Relaxed structures from a DFT study of interstitial Cr in ScAl7N8 (Cm)

They can include metastable forms and reference structures, such as a clean host or a free molecule. Learned potentials proposed many of the starting structures, and made any amorphous part.

A periodic cell (Al56CrN64Sc8, charge +1, atomic moments summing to 0.8 μB), relaxed in r2SCAN:
129
Lattice="-10.0372 -6.3218 -0.0035 10.0372 -6.3218 0.0035 0.0141 -6.3218 10.9645" pbc="T T T"
Al 0.033 -9.483 0.022
N 1.99 -9.483 0.019
Al -5.058 -6.355 0.004
N -7.96 -6.319 -0.002
Sc 0.005 -6.319 -0.001
N 2.077 -6.326 0.001
Al 4.979 -6.289 0.008
N -2.933 -3.161 0.022
N 1.963 -3.161 0.018
Sc 0.006 -0.003 -0.001
Al 7.44 -7.729 0.84
Al -2.598 -4.915 0.837
Al 2.557 -11.075 0.947
Al -2.467 -11.015 0.945
Al -2.468 -7.951 0.945
Al -7.501 -7.891 0.946
Al 2.557 -7.891 0.946
Al 2.536 -4.753 0.949
N -0.585 -10.97 0.985
N -0.584 -7.995 0.984
N -5.628 -7.826 0.996
N 4.453 -7.802 0.985
N -5.584 -4.842 0.981
N 4.409 -4.818 1
N -0.629 -4.661 0.983
N -0.629 -1.66 0.983
Cr -1.698 -3.161 1.841
Al -4.992 -11.077 2.748
Al 0.034 -11.035 2.745
Al -4.992 -7.888 2.748
Al 0.034 -7.931 2.744
Al 5.048 -7.882 2.749
Al -4.989 -4.762 2.745
N -3.054 -4.748 2.748
Al 0.042 -14.189 2.785
N -3.083 -11.077 2.752
N 1.946 -11.046 2.755
N -8.109 -7.916 2.759
N -3.083 -7.889 2.752
N 1.946 -7.92 2.755
N 6.983 -7.896 2.751
Al 0.042 -4.777 2.785
N 1.929 -4.728 2.762
N -0.629 -9.483 3.545
N -5.641 -6.319 3.541
N 4.397 -6.325 3.544
Al 2.51 -12.638 3.644
Al -2.514 -9.483 3.642
Al 2.511 -6.328 3.644
N -0.664 -3.161 3.576
Al -2.433 -12.63 3.664
N -0.523 -12.621 3.673
Al -7.457 -9.483 3.662
N -5.544 -9.483 3.662
Al 2.583 -9.483 3.659
N 4.52 -9.483 3.675
Al -2.433 -6.336 3.664
N -0.523 -6.345 3.673
Al 7.39 -9.483 3.852
Sc 0.008 -15.804 5.488
N -2.956 -12.646 5.482
Al 0.032 -12.643 5.521
N 1.984 -12.647 5.496
Sc 5.009 -12.645 5.486
N -7.96 -9.483 5.482
Al -4.986 -9.483 5.511
N -3.031 -9.483 5.495
Sc -0.005 -9.482 5.482
N 2.07 -9.483 5.479
N -2.956 -6.319 5.481
Al 0.032 -6.322 5.521
N 1.984 -6.319 5.496
Sc 5.009 -6.321 5.487
Al 4.988 -9.483 5.557
N 6.937 -9.482 5.613
Al 2.554 -14.238 6.431
Al -2.472 -11.075 6.427
Al 2.534 -11.054 6.433
Al -7.483 -11.049 6.427
Al -2.472 -7.889 6.427
Al 2.534 -7.911 6.433
Al -2.469 -14.194 6.455
N -0.589 -14.132 6.476
N -0.589 -11.156 6.47
Al 7.569 -11.092 6.459
N -5.602 -10.97 6.468
N 4.411 -10.983 6.485
N -5.601 -7.995 6.468
N 4.411 -7.982 6.484
N -0.589 -7.809 6.47
N -0.589 -4.832 6.475
N -3.092 -14.244 8.24
Al 0.03 -14.209 8.235
N 1.937 -14.213 8.239
Al -10.007 -11.078 8.231
N -8.1 -11.074 8.235
N -3.081 -11.051 8.243
Al 0.023 -11.089 8.227
N 1.927 -11.079 8.242
Al -4.991 -11.045 8.225
Al 5.038 -11.043 8.236
N 6.945 -11.044 8.243
Al -4.991 -7.921 8.225
N -3.081 -7.914 8.242
Al 0.023 -7.876 8.227
N 1.927 -7.888 8.242
Al 5.038 -7.923 8.236
N -0.633 -12.648 9.035
N -5.642 -9.483 9.025
N 4.38 -9.483 9.034
N -0.633 -6.317 9.035
Al -2.437 -15.805 9.138
N -0.521 -15.805 9.146
Al 2.511 -15.805 9.124
Al -2.515 -12.663 9.096
Al -7.465 -12.643 9.128
N -5.556 -12.644 9.127
Al 2.572 -12.645 9.131
N 4.482 -12.644 9.131
Al 7.522 -12.625 9.1
Al -2.433 -9.483 9.13
N -0.527 -9.483 9.124
Al 2.5 -9.483 9.119
N -3.095 -12.748 10.925
N 6.943 -12.54 10.929
Al 0.057 -9.483 10.929
N -2.949 -15.805 10.957
Sc -5.013 -9.483 10.952
Sc 5.018 -9.483 10.962

A periodic cell (Al56CrN64Sc8, charge +3, atomic moments summing to 2.6 μB), relaxed in r2SCAN:
129
Lattice="-10.0372 -6.3218 -0.0035 10.0372 -6.3218 0.0035 0.0141 -6.3218 10.9645" pbc="T T T"
N -2.924 -9.482 0.002
Al 0.082 -9.484 0.021
N 2.1 -9.486 0.023
N -7.916 -6.324 0.009
Sc -0.043 -6.281 0.018
N 2.044 -6.302 0.007
Al 4.999 -6.255 0.005
N 2.031 -3.141 0
Sc 0.028 -0.042 0.017
N -3.002 -3.166 0.084
Al 2.606 -11.091 0.946
Al -2.425 -11.007 0.946
Al -2.436 -7.945 0.945
Al 7.372 -7.718 0.856
Al -3.305 -4.893 0.865
N -0.528 -10.995 0.972
N -0.542 -7.994 0.984
Al -7.455 -7.908 0.957
N -5.604 -7.852 1.009
Al 2.548 -7.845 0.96
N 4.458 -7.748 1.001
N -5.364 -4.868 0.966
N 4.427 -4.81 1.007
Al 2.557 -4.744 0.955
N -0.449 -4.56 1.042
N -0.689 -1.759 1.006
Cr -1.681 -3.316 1.752
N -3.048 -11.084 2.747
N 2.011 -11.051 2.746
Al 0.079 -11.037 2.742
N 6.997 -7.945 2.73
N -3.058 -4.702 2.749
Al 0.074 -14.195 2.784
Al -4.963 -11.074 2.751
Al 4.995 -11.074 2.838
N -8.094 -7.927 2.756
Al -4.951 -7.893 2.753
N -3.045 -7.876 2.751
Al 0.065 -7.934 2.751
N 1.975 -7.909 2.768
Al 5.039 -7.874 2.76
Al 0.159 -4.809 2.809
N 2.008 -4.728 2.792
N -0.594 -9.493 3.539
N -5.629 -6.333 3.548
N -0.714 -3.188 3.481
Al -2.483 -9.484 3.646
N 4.441 -6.32 3.561
Al 2.526 -12.652 3.661
Al -2.407 -12.624 3.669
N -0.495 -12.637 3.658
Al -7.403 -9.481 3.677
N -5.502 -9.476 3.668
Al 2.586 -9.47 3.678
N 4.529 -9.468 3.69
Al -2.394 -6.338 3.668
N -0.49 -6.336 3.675
Al 2.56 -6.331 3.672
Al 7.354 -9.46 3.871
N -2.924 -12.656 5.478
Sc -5.001 -12.644 5.499
Al 0.054 -12.646 5.527
N 1.996 -12.648 5.497
N -7.971 -9.479 5.475
Al -4.954 -9.481 5.513
N -3.002 -9.481 5.501
Sc 0 -9.481 5.491
N 2.077 -9.485 5.487
Sc -5.007 -6.327 5.493
N -2.931 -6.309 5.476
Al 0.061 -6.323 5.535
N 2.003 -6.319 5.504
Sc 0.007 -3.166 5.46
Al 4.997 -9.483 5.582
N 6.957 -9.48 5.624
Al 2.565 -14.237 6.43
Al -2.45 -11.077 6.432
Al 2.548 -11.058 6.437
Al -7.468 -11.046 6.421
Al -2.451 -7.888 6.434
Al 2.548 -7.911 6.437
Al -2.444 -14.193 6.469
N -0.563 -14.153 6.465
N -0.57 -11.164 6.474
Al 7.588 -11.093 6.469
N -5.585 -10.965 6.459
N 4.428 -10.99 6.488
N -5.586 -7.996 6.462
N 4.423 -7.984 6.485
N -0.574 -7.8 6.482
N -0.565 -4.818 6.473
N -3.065 -14.243 8.245
Al 0.05 -14.207 8.237
N 1.95 -14.202 8.237
Al -9.985 -11.073 8.236
N -8.086 -11.078 8.23
Al 0.042 -11.091 8.227
N 1.941 -11.071 8.245
Al -4.98 -11.049 8.212
Al 5.063 -11.049 8.236
Al -4.977 -7.904 8.214
Al 0.038 -7.88 8.23
N 1.936 -7.896 8.245
Al 5.067 -7.934 8.221
N -3.072 -11.052 8.255
N 6.974 -11.046 8.25
N -3.064 -7.916 8.264
N -0.618 -12.646 9.043
N -5.636 -9.477 8.982
N 4.422 -9.485 9.031
Al -2.407 -15.803 9.146
Al 2.515 -15.801 9.084
N -5.558 -12.656 9.098
Al -2.498 -12.661 9.103
Al -7.462 -12.648 9.106
Al 2.573 -12.637 9.138
N 4.491 -12.642 9.144
Al 7.549 -12.621 9.105
Al -2.43 -9.495 9.144
N -0.522 -9.485 9.146
Al 2.551 -9.482 9.098
N -0.598 -6.317 9.066
N -0.484 -15.803 9.155
Sc 4.877 -15.717 10.911
Al -5.073 -12.785 10.896
N -3.1 -12.763 10.92
N 6.97 -12.532 10.934
Al 0.173 -9.487 10.889
Sc 5.056 -9.5 10.96

A periodic cell (Al28CrN32Sc4, charge +2, atomic moments summing to 1.7 μB), relaxed in r2SCAN:
65
Lattice="-5.0116 6.3218 5.4805 5.0116 6.3218 -5.4805 -5.0257 6.3218 -5.484" pbc="T T T"
Al 0.077 11.029 -8.199
Al -2.482 9.465 -7.362
N -0.607 9.462 -7.442
Al -2.395 12.625 -7.297
N -0.493 12.625 -7.32
Al -4.928 9.468 -5.456
N -2.993 9.491 -5.503
Sc 0.033 9.457 -5.503
N 2.101 9.458 -5.493
N -2.934 12.628 -5.504
Al -4.93 15.785 -5.454
N -2.994 15.763 -5.498
N 2.208 6.309 -5.401
Al 2.709 7.958 -4.576
Al -2.434 11.082 -4.551
N -0.589 7.803 -4.463
N -5.468 7.981 -4.491
Al -2.501 7.952 -4.513
N -5.572 10.95 -4.539
N -0.553 11.137 -4.524
Al -2.433 14.171 -4.549
N -5.572 14.3 -4.539
N -5.47 17.273 -4.491
Cr 0.837 6.305 -3.881
N 1.932 4.753 -2.79
N 1.926 7.858 -2.78
Al -4.963 11.028 -2.781
Al 0.04 11.089 -2.767
Al -4.964 14.226 -2.78
Al -0.03 4.551 -2.665
N -3.024 4.696 -2.709
Al -4.936 7.901 -2.716
N -3.026 7.913 -2.712
Al -0.042 8.057 -2.666
N -3.06 11.05 -2.737
N -3.061 14.203 -2.735
N -0.507 6.304 -2.059
N -5.62 9.47 -1.962
Al -7.511 12.627 -1.996
N -5.601 12.626 -1.952
Al -2.451 6.306 -1.873
Al -7.494 9.473 -1.877
N -0.582 12.627 -1.938
Al -2.439 3.099 -1.82
N -0.527 3.054 -1.785
Al -2.439 9.51 -1.823
N -0.526 9.557 -1.783
Al -2.485 12.626 -1.816
Al -5.744 12.627 -0.124
Al -4.935 6.304 0.003
N -2.965 6.303 -0.026
Sc 0.03 6.304 -0.037
Sc -4.978 9.474 -0.024
N -2.912 9.468 -0.016
Sc -9.956 12.627 -0.025
N -7.768 12.626 -0.049
Al -2.427 4.705 0.898
Al -2.427 7.902 0.898
Al -2.304 10.974 0.892
N -5.563 7.794 0.957
Al -7.511 10.981 0.97
N -5.598 11.129 1.018
N -3.073 4.714 2.7
Al -4.97 7.843 2.714
N -3.072 7.897 2.701

A periodic cell (Al56CrN64Sc8, charge +2, atomic moments summing to 1.7 μB), relaxed in r2SCAN:
129
Lattice="-10.0372 -6.3218 -0.0035 10.0372 -6.3218 0.0035 0.0141 -6.3218 10.9645" pbc="T T T"
N -2.993 -9.478 0.015
N 1.972 -9.487 0.015
Sc 4.972 -9.484 0.011
N -7.992 -6.321 0.005
Al -4.985 -6.321 0.034
N -3.006 -6.321 0.004
Al 5.035 -6.321 0.035
N 6.987 -6.322 0.022
Sc 10.011 -6.322 0.011
N -2.993 -3.164 0.015
N 1.972 -3.156 0.015
Sc 4.972 -3.158 0.011
Al 0.027 -9.506 0.076
Al 0.027 -3.137 0.075
Al -2.491 -11.04 0.936
Al 2.525 -7.885 0.947
Al 7.546 -7.924 0.94
Al 2.525 -4.757 0.947
Al 2.544 -11.09 0.962
N -0.609 -10.977 1.007
N -0.589 -7.996 0.988
Al -7.493 -7.874 0.958
Al -2.479 -7.921 0.955
N -5.61 -7.801 0.996
N 4.402 -7.803 0.985
N -5.61 -4.842 0.995
N 4.403 -4.84 0.985
Al -2.479 -4.722 0.955
N -0.589 -4.646 0.989
N -0.609 -1.666 1.006
N -3.124 -11.051 2.736
Al 0.021 -11.037 2.748
Al 5.01 -7.896 2.739
N 6.913 -7.914 2.739
Al 5.011 -4.747 2.739
Al 0.021 -1.606 2.748
N 1.922 -11.058 2.779
N -8.116 -7.907 2.776
Al -4.992 -7.877 2.754
N -3.084 -7.885 2.759
Al 0.023 -7.915 2.756
N 1.933 -7.914 2.759
Al -4.992 -4.765 2.753
N -3.084 -4.758 2.759
Al 0.024 -4.728 2.756
N 1.933 -4.728 2.759
Al -2.531 -12.643 3.501
N -0.619 -12.643 3.57
Al -7.458 -9.486 3.646
Al -2.515 -9.474 3.634
N -0.632 -9.484 3.562
Al 2.58 -9.479 3.649
Al 7.522 -9.491 3.637
N -5.648 -6.321 3.554
Al 2.506 -6.321 3.649
N 4.403 -6.322 3.566
N -0.631 -3.159 3.562
Al 2.503 -12.643 3.682
N -5.546 -9.478 3.662
N 4.492 -9.486 3.665
Al -2.447 -6.322 3.662
N -0.529 -6.321 3.666
Al -0.771 -12.644 5.389
Sc -4.931 -12.643 5.461
N -2.761 -12.644 5.465
Sc 4.985 -12.643 5.496
Sc -10.007 -9.48 5.478
N -7.939 -9.513 5.476
Al -4.964 -9.501 5.494
N -3.021 -9.478 5.494
Sc 0.03 -9.485 5.482
N 2.098 -9.452 5.479
Al 5.074 -9.463 5.497
N 7.016 -9.487 5.498
N -2.968 -6.322 5.482
Al 0.029 -6.322 5.506
N 1.984 -6.321 5.499
N 2.199 -12.643 5.594
Al 2.673 -14.323 6.399
Al -7.459 -11.077 6.42
Al 7.567 -11.092 6.431
Al 2.674 -10.963 6.399
Al -2.47 -7.873 6.428
Al 2.578 -7.887 6.423
Al -2.514 -14.298 6.484
N -0.601 -14.141 6.532
N -0.601 -11.147 6.532
N -5.557 -11.003 6.461
Al -2.514 -10.989 6.484
N 4.511 -10.926 6.486
N -5.527 -8.039 6.483
N 4.48 -7.961 6.464
N -0.579 -7.82 6.467
N -0.579 -4.823 6.467
Cr 0.821 -12.644 7.097
N 1.887 -14.201 8.197
N -8.091 -11.082 8.23
N 1.888 -11.086 8.197
N 6.962 -11.058 8.249
Al -5.001 -11.046 8.245
Al 5.069 -11.042 8.246
Al -4.968 -7.923 8.243
N -3.075 -7.907 8.245
N 1.946 -7.883 8.234
Al 5.036 -7.919 8.248
Al 0.037 -7.846 8.226
Al 0.037 -4.798 8.225
Al -0.065 -14.397 8.338
N -3.076 -14.253 8.27
N -3.076 -11.033 8.271
Al -0.065 -10.89 8.338
N -0.557 -12.644 8.929
N -5.661 -9.477 9.022
N 4.376 -9.488 9.026
N -0.627 -6.322 9.035
Al 2.502 -15.819 9.125
Al -2.51 -12.644 9.118
N 4.485 -12.643 9.14
Al 7.532 -12.643 9.136
Al 2.502 -9.469 9.125
N -0.561 -15.901 9.213
Al -2.478 -15.848 9.181
Al -7.454 -12.644 9.154
N -5.533 -12.643 9.153
Al 2.591 -12.644 9.171
Al -2.478 -9.439 9.181
N -0.561 -9.386 9.213
Sc -0.024 -12.643 10.957
N 2.038 -12.643 10.96

A periodic cell (Al28CrN32Sc4, charge -2, atomic moments summing to 2 μB), relaxed in r2SCAN:
65
Lattice="-5.0116 6.3218 5.4805 5.0116 6.3218 -5.4805 -5.0257 6.3218 -5.484" pbc="T T T"
Al -0.044 11.032 -8.259
Al -2.582 9.441 -7.362
N -0.681 9.465 -7.436
N -0.622 12.645 -7.383
Al -2.519 12.64 -7.319
Al -4.467 16.195 -5.688
N 1.915 6.33 -5.463
N -2.864 6.396 -5.494
Al -0.006 6.373 -5.478
Al -5.032 9.507 -5.475
N -3.091 9.495 -5.481
Sc -0.023 9.522 -5.498
N 2.044 9.462 -5.48
N -2.934 12.624 -5.507
Al -0.236 12.567 -5.502
Sc -4.98 18.877 -5.529
Al -2.474 7.942 -4.556
Al 2.539 7.897 -4.574
N -5.625 7.977 -4.56
N -5.642 11.029 -4.554
N -4.57 14.647 -4.569
N -0.592 7.862 -4.507
Al -2.55 11.073 -4.543
N -0.694 11.103 -4.452
Al -2.681 14.248 -4.54
N -5.759 17.264 -4.505
N -3.123 4.738 -2.779
Al -5.001 7.894 -2.812
N -3.112 7.898 -2.767
N 1.913 7.897 -2.753
Al -4.995 11.075 -2.803
Al -4.903 14.287 -2.775
N 1.881 4.749 -2.695
Al 0.003 4.778 -2.703
Al -0.013 7.896 -2.732
N -3.114 11.034 -2.718
Al 0.007 11.086 -2.715
N -2.976 14.226 -2.597
N -5.582 9.48 -2.084
N -0.67 6.325 -1.951
Al -7.419 9.502 -2.005
N -0.696 12.606 -1.922
Al -7.469 12.661 -1.852
N -5.541 12.671 -1.873
Al -2.466 3.192 -1.814
N -0.585 3.207 -1.823
Al -2.56 6.349 -1.809
Al -2.497 9.429 -1.804
N -0.535 9.483 -1.846
Al -2.536 12.604 -1.808
N -3.353 6.099 -0.085
N -7.592 9.608 -0.123
Sc -0.164 6.545 0.031
Sc -5.274 9.498 -0.044
N -3.178 9.483 0.007
Cr -1.332 8.927 0.572
Al -2.5 4.725 0.887
Al -7.39 11.195 0.937
Al -3.057 7.637 0.976
N -5.591 7.768 0.998
Al -2.644 11.076 0.962
N -5.537 11.234 1.015
N -3.07 4.77 2.694
Al -5.167 7.88 2.805
N -3.295 7.842 2.875

A periodic cell (Al56CrN64Sc8, charge -1, atomic moments summing to 2.5 μB), relaxed in r2SCAN:
129
Lattice="-10.0372 -6.3218 -0.0035 10.0372 -6.3218 0.0035 0.0141 -6.3218 10.9645" pbc="T T T"
N -2.99 -9.486 0.009
Al 0.001 -9.481 0.043
N 1.951 -9.476 0.039
Sc 4.995 -9.472 0.043
Al -4.998 -6.311 0.025
N -3.056 -6.338 0.026
Al 5.033 -6.328 0.027
N 6.976 -6.318 0.023
Sc 10.008 -6.319 0.002
Al 0.008 -3.166 0.008
N 1.973 -3.162 0.003
Al -7.506 -7.865 0.904
Al 7.534 -7.922 0.929
N -5.63 -7.782 0.948
Al 2.535 -4.777 0.914
Al -2.506 -4.732 0.932
Al 2.54 -11.071 0.952
Al -2.494 -11.046 0.956
N -0.611 -10.976 0.979
N -0.611 -7.988 0.988
Al -2.496 -7.928 0.964
Al 2.539 -7.883 0.958
N 4.417 -7.793 1.017
N 4.413 -4.855 0.964
N -5.616 -4.837 1.002
N -0.631 -4.647 0.96
N -0.629 -1.684 0.952
Al 0.043 -11.04 2.729
N -8.203 -7.853 2.674
Al -5.038 -7.888 2.712
Al 0.041 -7.92 2.741
N 6.943 -7.9 2.739
Al 9.992 -7.897 2.708
Al -0.051 -4.76 2.715
N 1.834 -4.789 2.688
Al 5.02 -4.739 2.739
N -3.102 -11.069 2.763
N 1.946 -11.045 2.753
N -3.125 -7.914 2.77
N 1.945 -7.898 2.762
Al 5.027 -7.854 2.789
Al -5.016 -4.762 2.771
N -3.1 -4.767 2.754
N -5.841 -9.466 3.348
Al -7.681 -9.478 3.406
N -0.574 -9.484 3.475
N -0.64 -3.164 3.524
Al -2.433 -12.659 3.628
N -0.526 -12.636 3.624
Al 2.481 -12.643 3.631
Al 7.498 -9.488 3.642
N -5.669 -6.341 3.56
N 4.393 -6.278 3.594
Al -2.48 -9.49 3.678
Al 2.549 -9.473 3.68
N 4.48 -9.474 3.666
Al -2.468 -6.345 3.661
N -0.559 -6.334 3.655
Al 2.514 -6.309 3.651
Al -5.892 -9.501 5.216
N -2.789 -12.788 5.434
N -7.878 -9.48 5.376
Sc 0.039 -3.181 5.439
Al 0.015 -12.683 5.485
N 1.954 -12.647 5.474
Sc -4.867 -12.408 5.526
Sc -0.16 -9.482 5.494
N 2.038 -9.467 5.489
Al 5.033 -9.452 5.513
N 6.992 -9.514 5.492
N -2.359 -9.442 5.537
Sc -5.003 -6.413 5.5
N -2.916 -6.301 5.489
Al 0.037 -6.298 5.496
N 1.948 -6.302 5.48
Al -2.435 -14.287 6.415
Al -2.356 -11.229 6.389
Al 7.567 -11.066 6.423
Al 2.53 -11.035 6.4
N 4.433 -10.99 6.439
Cr -4.061 -9.64 6.383
Al 2.567 -7.899 6.399
N 4.465 -7.91 6.431
N -0.53 -14.206 6.47
Al 2.451 -14.17 6.474
N -0.484 -11.252 6.505
Al -7.602 -11.115 6.496
N -5.744 -8.013 6.513
Al -2.311 -7.797 6.453
N -0.46 -7.715 6.526
N -0.572 -4.797 6.469
N -5.806 -10.908 6.601
N -3.073 -14.25 8.228
Al 0.062 -11.106 8.239
N 1.966 -11.086 8.244
Al 5.038 -11.052 8.205
N 6.954 -11.054 8.237
Al -5.026 -7.933 8.245
N -3.089 -7.913 8.243
N 1.979 -7.877 8.248
Al 5.044 -7.908 8.197
Al -0.002 -14.224 8.253
N 1.893 -14.216 8.272
N -8.176 -11.076 8.287
N -3.082 -11.072 8.277
Al 10.011 -11.078 8.261
Al -5.03 -11.048 8.293
Al 0.081 -7.867 8.255
N -0.639 -12.658 9.038
N 4.409 -9.481 9.007
N -0.655 -6.325 9.045
Al -2.52 -12.658 9.136
Al -7.458 -12.639 9.147
Al 2.581 -12.648 9.143
N 4.494 -12.648 9.143
Al 7.505 -12.646 9.14
N -5.683 -9.474 9.096
Al -2.432 -9.495 9.129
N -0.507 -9.486 9.126
Al 2.527 -9.483 9.107
Al -2.471 -15.808 9.153
N -0.56 -15.807 9.169
Al 2.477 -15.806 9.152
N -5.547 -12.65 9.159
N 2.058 -12.659 10.95
N -7.982 -12.622 10.952
Sc -0.014 -12.649 10.962
N -2.963 -9.486 10.95
Sc 4.988 -9.481 10.96

A periodic cell (Al28CrN32Sc4, charge -1, atomic moments summing to 2.5 μB), relaxed in r2SCAN:
65
Lattice="-5.0116 6.3218 5.4805 5.0116 6.3218 -5.4805 -5.0257 6.3218 -5.484" pbc="T T T"
Al -0.007 11.049 -8.198
Al -2.534 9.474 -7.376
N -0.675 9.498 -7.443
Al -2.433 12.637 -7.297
N -0.523 12.645 -7.282
Cr 1.896 7.593 -6.023
N -3.09 6.316 -5.469
Sc -0.023 9.332 -5.5
N -3.003 9.459 -5.538
N -2.906 12.611 -5.471
Sc 4.794 6.42 -5.449
Al -4.918 9.546 -5.448
N 2.157 9.519 -5.421
Sc -4.974 12.655 -5.434
Al -5.031 15.808 -5.412
N -3.093 15.816 -5.373
Al -2.404 10.998 -4.634
Al -2.574 7.862 -4.505
N -5.599 10.997 -4.485
N -0.538 11.103 -4.513
Al -2.457 14.206 -4.54
N -5.627 17.32 -4.487
N -0.705 7.74 -4.41
N -5.582 14.302 -4.44
N -5.336 8.154 -4.328
Al 2.861 8.187 -4.108
N -3.086 10.851 -2.906
N 1.921 4.77 -2.758
Al 0.061 11.009 -2.753
N -3.112 4.727 -2.676
Al 0.021 4.776 -2.733
Al 0.022 7.863 -2.705
Al -5.001 11.02 -2.718
N -3.048 14.156 -2.723
Al -4.882 7.935 -2.581
N -3.03 7.861 -2.64
Al -5.006 14.209 -2.644
N 1.94 7.954 -2.508
Al -2.446 12.352 -2.086
N -0.599 12.573 -2
N -0.602 6.298 -1.872
N -5.699 12.593 -1.886
Al -2.383 3.214 -1.835
N -0.492 3.155 -1.816
Al -2.481 6.291 -1.781
Al -2.413 9.423 -1.801
N -5.649 9.49 -1.843
N -0.516 9.465 -1.793
Al -7.569 12.632 -1.811
Al -7.535 9.535 -1.685
N -3.336 12.017 -0.413
N -2.886 9.363 0.026
Al -5.152 12.601 -0.032
Al -4.977 6.298 0.05
N -3.03 6.297 0.054
Sc -4.944 9.555 0.059
Al -2.487 11.017 0.892
Al -2.451 4.75 0.977
N -5.593 7.827 0.966
Al -2.434 7.858 0.979
Al -7.577 11.101 0.981
N -5.719 11.152 1.043
Al -5.003 7.86 2.731
N -3.075 4.716 2.782
N -3.115 7.876 2.75

A periodic cell (Al28CrN32Sc4, charge +1, atomic moments summing to 0.8 μB), relaxed in r2SCAN:
65
Lattice="-5.0116 6.3218 5.4805 5.0116 6.3218 -5.4805 -5.0257 6.3218 -5.484" pbc="T T T"
Al 0.053 11.018 -8.28
Al -2.619 9.326 -7.412
N -0.673 9.461 -7.428
Al -2.545 12.793 -7.421
N -0.551 12.648 -7.339
Al -2.531 15.817 -7.342
Cr -1.605 11.048 -6.396
Al 0.021 6.3 -5.456
N 1.981 6.321 -5.453
Sc 0.068 9.408 -5.468
Al -5.002 9.477 -5.472
N -3.023 9.486 -5.483
N 2.136 9.482 -5.517
Sc -5.011 12.631 -5.495
N -2.926 12.601 -5.521
Al -4.992 15.782 -5.475
N -3.042 15.784 -5.487
Al -2.473 7.866 -4.553
Al 2.579 7.924 -4.576
Al -2.468 14.197 -4.553
N -0.612 7.769 -4.5
N -5.581 7.983 -4.51
N -5.578 10.967 -4.495
N -0.629 11.125 -4.511
N -5.603 14.296 -4.502
N -5.601 17.271 -4.527
Al -2.562 11.049 -4.374
Al -0.018 7.887 -2.756
N 1.89 7.959 -2.797
Al 0.017 11.059 -2.756
N -3.068 4.708 -2.747
Al 0.041 4.746 -2.743
N 1.975 4.754 -2.716
Al -4.978 7.916 -2.75
N -3.074 7.902 -2.728
Al -5.025 11.033 -2.715
Al -4.996 14.227 -2.737
N -3.082 14.224 -2.735
N -3.126 11.031 -2.638
N -0.653 12.612 -1.955
Al -2.411 3.149 -1.854
N -0.482 3.137 -1.851
Al -2.501 6.3 -1.862
N -0.611 6.307 -1.946
N -5.667 9.462 -1.95
Al -2.445 9.455 -1.798
N -0.539 9.47 -1.834
Al -7.464 12.603 -1.841
N -5.554 12.632 -1.825
Al -2.527 12.641 -1.818
Al -4.952 6.335 0.035
N -3.027 6.296 -0.011
Sc -5.024 9.464 -0.015
N -2.951 9.454 0.015
N -7.97 12.621 -0.023
Sc 0 12.626 -0.024
Al -2.441 4.717 0.927
Al -2.456 7.878 0.913
Al -2.451 11.033 0.927
Al -7.473 11.059 0.922
N -5.61 7.793 0.973
N -5.588 11.132 0.983
N -3.083 4.741 2.728
Al -5.013 7.836 2.723
N -3.11 7.796 2.701

A periodic cell (Al28CrN32Sc4, charge +3, atomic moments summing to 2.5 μB), relaxed in r2SCAN:
65
Lattice="-5.0116 6.3218 5.4805 5.0116 6.3218 -5.4805 -5.0257 6.3218 -5.484" pbc="T T T"
Al 0.029 11.025 -8.233
Al -2.494 9.439 -7.354
N -0.606 9.456 -7.409
Al -2.423 12.624 -7.309
N -0.521 12.623 -7.318
N -3.107 9.341 -5.544
Sc -0.005 9.482 -5.47
N 2.065 9.453 -5.484
N -3.109 15.906 -5.544
Al -0.044 6.302 -5.394
N -2.927 12.623 -5.403
N 1.901 6.302 -5.323
Al -2.681 10.842 -4.67
Al -2.689 14.404 -4.669
Al -2.48 7.836 -4.545
N -0.603 7.823 -4.488
N -5.634 7.945 -4.497
Al 2.529 7.903 -4.481
N -5.563 10.935 -4.511
N -0.673 11.194 -4.472
N -5.56 14.31 -4.513
N -5.634 17.303 -4.498
Cr -1.71 12.626 -3.644
Al -4.982 7.9 -2.752
N -3.04 11.085 -2.766
N -3.043 14.163 -2.766
N -3.083 4.698 -2.743
Al 0.031 4.739 -2.727
N 1.94 4.726 -2.676
N -3.082 7.906 -2.742
Al 0.03 7.863 -2.729
N 1.94 7.879 -2.673
Al -5.001 11.028 -2.742
Al 0.101 10.987 -2.699
Al -5.006 14.221 -2.741
N -0.625 6.302 -1.954
N -0.692 12.625 -1.99
Al -2.5 6.302 -1.879
Al -7.503 9.488 -1.873
N -5.615 9.469 -1.93
N -0.538 3.142 -1.833
Al -2.436 3.153 -1.832
Al -2.434 9.45 -1.832
N -0.535 9.463 -1.836
Al -7.425 12.622 -1.839
N -5.483 12.624 -1.811
Al -2.768 12.625 -1.603
Al -4.895 6.305 -0.078
Al -0.032 3.094 0.003
N -2.998 6.302 -0.005
Sc -0.026 6.298 -0.026
Sc -5.018 9.444 0.01
N -2.947 9.471 -0.004
Al -0.035 9.51 0.002
N -7.962 12.623 -0.031
Sc -0.005 12.625 -0.018
Al -2.429 4.704 0.916
Al -2.429 7.899 0.918
Al -7.49 11.089 0.935
N -5.682 7.733 1.011
Al -2.482 11.022 0.997
N -5.613 11.103 0.994
N -3.045 4.746 2.72
N -3.043 7.856 2.722
Al -4.909 7.942 2.782
